Relaxed point defects in BeSnP2 (I-42d)

Each is one defect in a periodic cell, named by the atoms that it adds and removes. Nearby atoms may have rearranged, and its site needn't be the most stable one. Unless it was free, the lattice is the bulk crystal's, which may come from another functional.

Ag in place of one Sn atom (AgBe12P24Sn11, charge -3), loosely relaxed in r2SCAN:
48
Lattice="2.7041 -8.1123 -5.4374 2.7041 8.1123 -5.4374 8.1123 -2.7041 5.4374" pbc="T T T"
Be 5.474 -2.724 -8.156
Be 5.359 2.701 -8.151
Sn 8.03 -0.077 -8.078
P 4.067 -3.781 -6.788
P 6.715 -1.667 -6.76
P 4.096 1.646 -6.772
Be 8.092 -2.713 -5.489
Be 2.747 2.703 -5.492
Sn 5.414 -5.425 -5.427
Be 2.7 -2.676 -5.421
Be 13.51 -2.719 -5.422
Ag 5.413 -0.002 -5.429
Sn 10.78 -0.014 -5.412
Be 8.106 2.676 -5.408
Sn 5.426 5.382 -5.428
P 3.78 -6.773 -4.063
P 7.014 -4.041 -4.068
P 9.167 -1.386 -4.077
P 3.758 -1.329 -4.104
P 7.057 1.326 -4.099
P 3.803 4.015 -4.084
P 12.442 -4.055 -4.045
Sn 5.328 -2.648 -2.768
Be 8.116 0.04 -2.753
Sn 5.482 2.643 -2.779
Be 8.101 -5.407 -2.725
Sn 10.869 -2.625 -2.661
Be 2.705 -0.055 -2.739
P 9.453 -9.737 -1.352
P 6.749 -6.508 -1.369
P 4.068 -4.346 -1.353
P 9.467 -4.311 -1.372
P 6.768 -1.073 -1.385
P 4.061 1.075 -1.373
P 6.757 4.324 -1.354
P 1.346 -1.088 -1.331
P 9.471 1.083 -1.338
Sn 8.116 -2.688 -0.004
Be 5.413 -0.011 -0.025
Sn 8.126 2.726 0.003
P 9.726 -6.748 1.33
P 6.499 -4.053 1.355
P 4.323 -1.331 1.361
P 9.75 -1.34 1.358
P 6.493 1.35 1.355
Sn 8.117 -5.414 2.719
Be 5.401 -2.707 2.707
Sn 8.122 0.002 2.727

Ag in place of one Sn atom (AgBe12P24Sn11, charge -1, atomic moments summing to 1.1 μB), relaxed in r2SCAN:
48
Lattice="2.7041 -8.1123 -5.4374 2.7041 8.1123 -5.4374 8.1123 -2.7041 5.4374" pbc="T T T"
Be 5.419 -2.699 -8.124
Sn 8.086 -0.021 -8.112
Be 5.415 2.685 -8.137
P 4.045 -3.795 -6.79
P 6.748 -1.628 -6.757
P 4.088 1.641 -6.756
Sn 5.416 -5.421 -5.447
Be 8.1 -2.714 -5.419
Sn 10.793 -0.024 -5.423
Be 2.726 2.704 -5.413
Be 2.705 8.101 -5.434
Ag 5.414 -0.007 -5.311
P 3.721 -1.368 -4.156
P 7.094 1.377 -4.152
P 3.79 -6.773 -4.072
P 7.012 -4.054 -4.072
P 12.444 -4.053 -4.056
P 9.192 -1.386 -4.059
P 3.803 4.052 -4.053
Sn 5.344 -2.655 -2.786
Be 2.705 -0.036 -2.759
Be 8.105 0.02 -2.76
Sn 5.453 2.645 -2.777
Be 8.107 -5.413 -2.738
Sn 10.849 -2.686 -2.659
P 9.456 -9.747 -1.351
P 6.776 -6.492 -1.362
P 4.075 -4.319 -1.362
P 9.45 -4.338 -1.364
P 6.75 -1.069 -1.396
P 4.052 1.064 -1.387
P 9.471 1.07 -1.357
P 6.746 4.322 -1.378
P 1.36 -1.087 -1.349
Be 5.44 -5.384 -0.009
Be 10.776 -5.444 0.008
Sn 2.72 -2.713 0.007
Sn 8.112 -2.685 -0.026
Be 5.404 -0.005 -0.029
Sn 8.117 2.714 0.007
P 6.485 1.346 1.344
P 9.713 -6.792 1.372
P 6.51 -4.036 1.354
P 4.328 -1.338 1.364
P 9.73 -1.342 1.36
Sn 8.115 -5.405 2.72
Be 5.405 -2.705 2.707
Sn 8.102 -0.004 2.72

Ag in place of one Sn atom (AgBe12P24Sn11, charge +1), relaxed in r2SCAN:
48
Lattice="2.7041 -8.1123 -5.4374 2.7041 8.1123 -5.4374 8.1123 -2.7041 5.4374" pbc="T T T"
Be 5.407 -2.751 -8.285
Sn 7.987 -0.044 -8.145
P 6.688 -1.766 -6.894
P 4.086 1.735 -6.92
P 4.096 -3.789 -6.844
Ag 5.387 0.003 -5.836
Be 8.052 -2.706 -5.479
Sn 10.788 -0.007 -5.465
Sn 5.323 -5.35 -5.306
P 3.747 4.009 -4.169
P 3.705 -6.774 -4.086
P 12.433 -4.072 -4.149
P 7.063 -4.045 -4.064
P 9.157 -1.372 -4.127
P 4.61 -0.686 -3.628
P 6.282 0.704 -3.634
Be 2.67 -5.36 -2.832
Be 8.129 -5.409 -2.751
Sn 10.89 -2.638 -2.771
Be 8.118 -0.154 -2.66
Sn 10.814 2.673 -2.724
Be 8.073 5.411 -2.744
Sn 5.61 -2.691 -2.567
Be 2.777 0.115 -2.609
Sn 5.226 2.724 -2.617
P 9.437 -9.755 -1.383
P 6.753 -6.52 -1.427
P 4.028 -4.289 -1.431
P 9.463 -4.253 -1.429
P 1.396 -1.095 -1.406
P 9.429 1.038 -1.401
P 6.731 4.312 -1.404
P 6.881 -1.114 -1.119
P 3.987 1.149 -1.134
Be 10.6 -5.635 -0.347
Be 5.617 -5.149 -0.292
Be 10.836 -0.052 -0.072
Sn 2.712 -2.698 0.012
Sn 8.09 2.69 -0.036
Sn 8.225 -2.758 0.141
Be 5.417 0.015 0.08
P 9.737 -6.699 1.273
P 6.458 -4.09 1.384
P 9.842 -1.353 1.404
P 4.302 -1.34 1.384
P 6.519 1.351 1.386
Sn 8.133 -0.038 2.713
Be 8.113 -2.723 5.371

Ag in place of one Sn atom (AgBe12P24Sn11, charge +3), loosely relaxed in r2SCAN:
48
Lattice="2.7041 -8.1123 -5.4374 2.7041 8.1123 -5.4374 8.1123 -2.7041 5.4374" pbc="T T T"
Be 5.376 0.005 -10.809
Be 5.527 -2.681 -8.176
Be 5.407 2.694 -8.106
P 6.89 -1.714 -6.782
P 4.327 -3.715 -6.661
P 4.071 1.66 -6.698
Ag 5.486 -0.068 -5.488
Sn 10.742 -0.007 -5.398
Be 2.691 2.737 -5.37
Sn 5.506 -5.519 -5.346
Be 8.173 -2.77 -5.342
P 4.192 -2.105 -5.099
P 6.991 1.389 -4.255
P 7.135 -4.158 -4.064
P 3.807 4.086 -4.111
P 3.766 -6.771 -4.036
P 12.446 -4.051 -4.016
P 9.189 -1.391 -4.039
Sn 5.442 -2.803 -2.847
Be 8.052 -0.018 -2.774
Sn 5.403 2.682 -2.79
Sn 5.422 -8.076 -2.668
Be 8.111 -5.455 -2.697
Sn 10.731 2.742 -2.688
Sn 10.851 -2.683 -2.622
Be 2.404 0.295 -2.45
P 6.671 -1.063 -1.459
P 4.043 -4.288 -1.399
P 9.34 -4.257 -1.381
P 4.075 1.047 -1.397
P 9.403 1.061 -1.391
P 6.768 4.317 -1.418
P 9.436 -9.724 -1.283
P 6.769 -6.458 -1.328
P 1.29 -1.089 -1.308
Be 5.406 -5.34 -0.041
Sn 2.74 -2.664 -0.01
Sn 8.019 -2.632 0.005
Be 5.396 -0.021 -0.015
Be 10.345 -5.384 0.056
Sn 8.113 2.72 0.058
P 6.44 -4.017 1.37
P 4.329 -1.322 1.375
P 9.679 -1.269 1.4
P 6.476 1.358 1.368
P 9.634 -6.798 1.457
Be 5.394 -2.654 2.725
Sn 8.029 0.066 2.828

Ag in place of one Sn atom (AgBe12P24Sn11, charge -2, atomic moments summing to 0.6 μB), loosely relaxed in r2SCAN:
48
Lattice="2.7041 -8.1123 -5.4374 2.7041 8.1123 -5.4374 8.1123 -2.7041 5.4374" pbc="T T T"
Be 5.433 -2.714 -8.169
Be 5.39 2.697 -8.163
Sn 8.068 -0.028 -8.134
P 4.055 -3.778 -6.795
P 6.708 -1.617 -6.817
P 4.099 1.602 -6.814
Be 8.057 -2.682 -5.452
Sn 5.419 -5.41 -5.445
Ag 5.418 0.005 -5.384
Sn 10.785 -0.013 -5.429
Be 2.763 2.666 -5.444
Be 8.112 2.683 -5.411
Sn 5.414 5.384 -5.439
P 3.782 -6.759 -4.09
P 12.428 -4.057 -4.071
P 7 -4.032 -4.068
P 9.164 -1.369 -4.078
P 3.752 -1.339 -4.106
P 7.071 1.334 -4.089
P 3.809 4.018 -4.074
Sn 5.325 -2.648 -2.759
Sn 5.468 2.637 -2.765
Be 8.098 -5.401 -2.734
Sn 10.832 -2.669 -2.694
Be 2.702 -0.057 -2.731
Be 8.119 0.03 -2.733
P 9.453 -9.736 -1.361
P 6.753 -6.495 -1.369
P 4.066 -4.346 -1.35
P 9.451 -4.323 -1.365
P 6.759 -1.071 -1.382
P 4.051 1.072 -1.374
P 6.727 4.344 -1.366
P 1.342 -1.087 -1.334
P 9.492 1.063 -1.339
Be 10.806 -5.389 0.017
Sn 8.107 -2.688 -0.005
Be 5.408 -0.006 -0.028
Sn 8.112 2.718 -0.013
Be 10.803 5.398 0.002
P 9.72 -6.762 1.338
P 4.325 -1.34 1.348
P 6.483 1.354 1.345
P 6.497 -4.054 1.359
P 9.743 -1.351 1.367
Sn 8.119 -5.411 2.721
Be 5.396 -2.703 2.705
Sn 8.11 0.009 2.715

Ag in place of one Sn atom (AgBe12P24Sn11, atomic moments summing to 1.7 μB), loosely relaxed in r2SCAN:
48
Lattice="2.7041 -8.1123 -5.4374 2.7041 8.1123 -5.4374 8.1123 -2.7041 5.4374" pbc="T T T"
Be 5.416 -2.704 -8.141
Sn 8.088 -0.016 -8.126
P 4.057 -3.795 -6.799
P 6.766 -1.652 -6.771
P 4.057 1.661 -6.772
Sn 5.41 -5.414 -5.435
Be 8.113 -2.711 -5.412
Ag 5.415 0.002 -5.441
Be 2.701 2.7 -5.408
Sn 5.417 5.401 -5.432
P 3.785 -6.77 -4.073
P 7.028 -4.058 -4.071
P 12.45 -4.051 -4.067
P 3.767 -1.355 -4.099
P 9.208 -1.366 -4.073
P 7.052 1.359 -4.09
P 3.791 4.05 -4.066
Be 2.712 -5.413 -2.72
Be 8.112 -5.415 -2.734
Sn 5.398 -2.681 -2.744
Sn 10.842 -2.692 -2.68
Be 2.712 0.002 -2.744
Be 8.105 -0.016 -2.739
Sn 5.407 2.668 -2.735
Be 8.101 5.405 -2.728
P 9.457 -9.75 -1.353
P 6.769 -6.491 -1.365
P 4.06 -4.323 -1.367
P 9.458 -4.333 -1.365
P 1.367 -1.088 -1.363
P 6.761 -1.082 -1.363
P 4.045 1.067 -1.358
P 9.462 1.068 -1.368
P 6.75 4.324 -1.376
Sn 8.113 -8.114 -0.002
Be 5.402 -5.422 -0.028
Be 10.819 -5.41 -0.03
Sn 8.105 -2.712 -0.009
Be 0.007 -0.005 -0.004
Be 5.405 -0.008 -0.012
Sn 8.116 2.712 0.014
P 9.739 -6.754 1.365
P 6.481 -4.066 1.363
P 4.324 -1.347 1.367
P 9.716 -1.347 1.365
P 6.486 1.345 1.351
Sn 8.113 -5.406 2.719
Sn 8.096 -0.004 2.729

Ag in place of one Sn atom (AgBe12P24Sn11, charge +2, atomic moments summing to 0.6 μB), loosely relaxed in r2SCAN:
48
Lattice="2.7041 -8.1123 -5.4374 2.7041 8.1123 -5.4374 8.1123 -2.7041 5.4374" pbc="T T T"
Be 5.379 -0.001 -10.813
Be 5.543 -2.662 -8.168
Sn 8.119 0.026 -8.098
Be 5.392 2.694 -8.109
P 4.332 -3.708 -6.663
P 6.89 -1.695 -6.744
P 4.065 1.657 -6.69
Ag 5.47 -0.065 -5.497
Be 8.187 -2.777 -5.374
Sn 10.731 -0.02 -5.394
Sn 5.509 -5.513 -5.343
P 4.172 -2.104 -5.096
P 7.019 1.363 -4.234
P 7.134 -4.148 -4.063
P 3.811 4.081 -4.098
P 3.768 -6.772 -4.034
P 12.446 -4.045 -4.004
P 9.18 -1.402 -4.028
Sn 5.434 -2.796 -2.857
Be 8.056 0.007 -2.788
Sn 5.424 2.672 -2.805
Be 8.109 -5.454 -2.701
Sn 10.719 2.727 -2.688
Sn 10.854 -2.665 -2.624
Be 2.404 0.299 -2.45
P 6.672 -1.058 -1.462
P 4.046 -4.294 -1.403
P 9.339 -4.252 -1.385
P 4.077 1.051 -1.396
P 9.397 1.065 -1.364
P 6.777 4.306 -1.405
P 9.437 -9.724 -1.288
P 6.772 -6.464 -1.334
P 1.291 -1.094 -1.315
Be 5.409 -5.354 -0.04
Sn 2.737 -2.676 -0.011
Sn 8.019 -2.629 0.004
Be 5.395 -0.024 -0.012
Be 10.797 0.051 0.032
Be 10.319 -5.373 0.073
Sn 8.122 2.724 0.05
P 9.625 -6.799 1.45
P 6.447 -4.02 1.364
P 4.323 -1.326 1.378
P 9.687 -1.265 1.394
P 6.48 1.361 1.372
Be 5.398 -2.671 2.717
Sn 8.038 0.07 2.829
